Relaxed crystal structures

Cs7B12H12 (R-3m), relaxed in r2SCAN:
{"group": "R-3m", "cell": {"a": 10.54, "c": 24.839}, "sites": [["Cs", "9e", 0.5, 0, 0], ["Cs", "9d", 0.5, 0, 0.5], ["Cs", "3b", 0, 0, 0.5], ["B", "18h", 0.0562, -0.0562, 0.0541], ["B", "18h", -0.0908, 0.0908, 0.0128], ["H", "18h", 0.0967, -0.0967, 0.0922], ["H", "18h", -0.1555, 0.1555, 0.0223]]}

Cs7B12H12 (Pm-3), relaxed in r2SCAN:
{"group": "Pm-3", "cell": {"a": 9.348}, "sites": [["Cs", "6f", 0.2209, 0, 0.5], ["Cs", "1b", 0.5, 0.5, 0.5], ["B", "12j", 0, 0.0947, 0.1537], ["H", "12j", 0, 0.1616, 0.2639]]}

Na3AuB3H3 (Im-3), relaxed in r2SCAN:
{"group": "Im-3", "cell": {"a": 11.331}, "sites": [["Na", "24g", 0, 0.3282, 0.1892], ["Au", "8c", 0.25, 0.25, 0.25], ["B", "24g", 0, 0.0775, 0.1266], ["H", "24g", 0, 0.1289, 0.2187]]}

K6ThB48 (Pm-3m), relaxed in r2SCAN:
{"group": "Pm-3m", "cell": {"a": 8.372}, "sites": [["Th", "1a", 0, 0, 0], ["K", "3d", 0.5, 0, 0], ["K", "3c", 0, 0.5, 0.5], ["B", "24m", 0.2484, 0.2484, 0.0993], ["B", "24m", 0.2498, 0.2498, 0.3999]]}

K6NpB48 (Pm-3m), relaxed in r2SCAN:
{"group": "Pm-3m", "cell": {"a": 8.372}, "sites": [["Np", "1a", 0, 0, 0], ["K", "3d", 0.5, 0, 0], ["K", "3c", 0, 0.5, 0.5], ["B", "24m", 0.2485, 0.2485, 0.0992], ["B", "24m", 0.2497, 0.2497, 0.4001]]}

K7PuB48 (Pm-3m), relaxed in r2SCAN:
{"group": "Pm-3m", "cell": {"a": 8.388}, "sites": [["Pu", "1a", 0, 0, 0], ["K", "1b", 0.5, 0.5, 0.5], ["K", "3d", 0.5, 0, 0], ["K", "3c", 0, 0.5, 0.5], ["B", "24m", 0.2482, 0.2482, 0.0994], ["B", "24m", 0.2489, 0.2489, 0.3995]]}

Nd7ThB48 (Pm-3m), relaxed in r2SCAN:
{"group": "Pm-3m", "cell": {"a": 8.252}, "sites": [["Th", "1a", 0, 0, 0], ["Nd", "1b", 0.5, 0.5, 0.5], ["Nd", "3d", 0.5, 0, 0], ["Nd", "3c", 0, 0.5, 0.5], ["B", "24m", 0.2498, 0.2498, 0.0997], ["B", "24m", 0.2499, 0.2499, 0.4002]]}

Nd7ThB48 (I4/mmm), relaxed in r2SCAN:
{"group": "I4/mmm", "cell": {"a": 8.251, "c": 16.505}, "sites": [["Th", "2a", 0, 0, 0], ["Nd", "2b", 0, 0, 0.5], ["Nd", "4c", 0, 0.5, 0], ["Nd", "4d", 0, 0.5, 0.25], ["Nd", "4e", 0, 0, 0.2513], ["B", "16m", 0.2497, 0.2497, 0.0498], ["B", "16m", 0.25, 0.25, 0.2001], ["B", "32o", 0.0997, 0.2496, 0.1249], ["B", "32o", 0.4002, 0.25, 0.125]]}

Nd7ThB48 (P4/mmm), relaxed in r2SCAN:
{"group": "P4/mmm", "cell": {"a": 4.125, "c": 33.026}, "sites": [["Th", "1a", 0, 0, 0], ["Nd", "2g", 0, 0, 0.1232], ["Nd", "2g", 0, 0, 0.2504], ["Nd", "2g", 0, 0, 0.3744], ["Nd", "1b", 0, 0, 0.5], ["B", "2h", 0.5, 0.5, 0.0247], ["B", "2h", 0.5, 0.5, 0.0999], ["B", "2h", 0.5, 0.5, 0.1498], ["B", "2h", 0.5, 0.5, 0.2248], ["B", "2h", 0.5, 0.5, 0.2748], ["B", "2h", 0.5, 0.5, 0.3499], ["B", "2h", 0.5, 0.5, 0.3999], ["B", "2h", 0.5, 0.5, 0.475], ["B", "8t", 0.1987, 0.5, 0.0623], ["B", "8t", 0.1999, 0.5, 0.1873], ["B", "8t", 0.1997, 0.5, 0.3124], ["B", "8t", 0.1998, 0.5, 0.4374]]}
